Relaxed surfaces of MgOSc2N2 (P21/m)

Miller indices refer to the conventional cell with roughly a = 5.4 Å, b = 3.1 Å, c = 7.7 Å, beta = 90.3°. A slab's termination, or an adsorbate's site, needn't be the most stable one. Unless it was free, the lattice is the bulk crystal's, which may come from another functional.

A (101) slab (6 Mg, 12 N, 6 O and 12 Sc atoms), relaxed in r2SCAN:
36
Lattice="3.1462 0 0 0 9.3923 0 0 0 26.0617" pbc="T T F"
Sc 0.787 0.745 7.482
N 2.36 2.425 7.488
N 2.36 8.635 7.546
Sc 0.787 3.915 7.585
O 2.36 5.54 7.579
Mg 0.787 7.083 7.578
Sc 2.36 8.634 9.644
N 0.787 0.725 9.668
Sc 2.36 2.347 9.72
N 0.787 3.896 9.669
Mg 2.36 5.455 9.718
O 0.787 7.062 9.743
Mg 0.787 0.815 11.909
N 2.36 2.367 11.936
Sc 0.787 3.913 11.884
N 2.36 5.547 11.929
O 2.36 8.622 11.938
Sc 0.787 7.017 11.994
O 0.787 0.77 14.123
Sc 2.36 2.375 14.068
N 0.787 3.846 14.133
N 0.787 7.025 14.125
Sc 2.36 5.479 14.178
Mg 2.36 8.577 14.152
O 2.36 2.33 16.318
Mg 0.787 3.937 16.343
Sc 0.787 7.046 16.342
Sc 0.787 0.759 16.418
N 2.36 5.496 16.393
N 2.36 8.667 16.393
N 0.787 0.758 18.516
Mg 2.36 2.309 18.484
O 0.787 3.853 18.483
Sc 2.36 5.478 18.476
N 0.787 6.968 18.573
Sc 2.36 8.647 18.58

A (11-2) slab (10 Mg, 20 N, 10 O and 20 Sc atoms), relaxed in r2SCAN:
60
Lattice="6.2737 0 0 3.133 9.4164 0 0 0 23.8727" pbc="T T F"
N 5.458 2.324 7.474
Sc 7.039 3.88 7.522
Sc 3.928 3.957 7.511
N 2.305 5.51 7.495
N 5.526 5.483 7.516
Sc 7.052 6.988 7.539
Mg 0.76 0.808 7.595
Sc 3.979 0.881 7.553
N 2.387 2.321 7.576
Mg 3.895 7.053 7.601
O 5.464 8.662 7.563
O 8.621 8.675 7.582
O 3.927 0.813 9.689
Sc 2.374 2.418 9.693
Mg 5.475 2.393 9.701
N 3.892 3.919 9.673
N 7.073 3.89 9.735
Sc 2.367 5.523 9.702
Sc 5.458 5.473 9.709
N 7.015 7.092 9.657
Sc 5.446 8.572 9.732
Mg 8.621 8.613 9.735
O 0.772 0.793 9.756
N 3.943 7.077 9.758
O 2.358 2.376 11.939
O 5.457 2.352 11.934
Mg 3.898 3.954 11.898
Sc 7.074 4 11.912
N 2.311 5.486 11.922
Sc 3.881 7.045 11.937
Sc 7.067 7.1 11.936
N 5.445 8.682 11.897
Sc 0.74 0.728 11.961
Mg 3.916 0.774 11.975
N 5.502 5.462 11.975
N 8.636 8.658 11.951
N 0.741 0.838 14.138
O 7.042 3.936 14.117
Mg 2.326 5.531 14.138
Sc 5.501 5.573 14.141
N 7.004 7.068 14.114
N 3.922 0.809 14.199
Mg 2.339 2.335 14.172
Sc 5.44 2.31 14.18
O 3.887 3.916 14.183
N 3.932 7.053 14.216
Sc 8.58 8.622 14.171
Sc 5.489 8.672 14.164
N 5.427 2.408 16.296
Sc 3.835 3.847 16.32
Mg 7.054 3.92 16.277
O 2.326 5.47 16.291
O 5.483 5.483 16.309
Mg 7.052 7.092 16.272
Sc 3.895 7.157 16.333
Sc 0.775 0.849 16.35
Sc 3.886 0.771 16.361
N 2.356 2.404 16.398
N 8.642 8.635 16.377
N 5.421 8.661 16.357
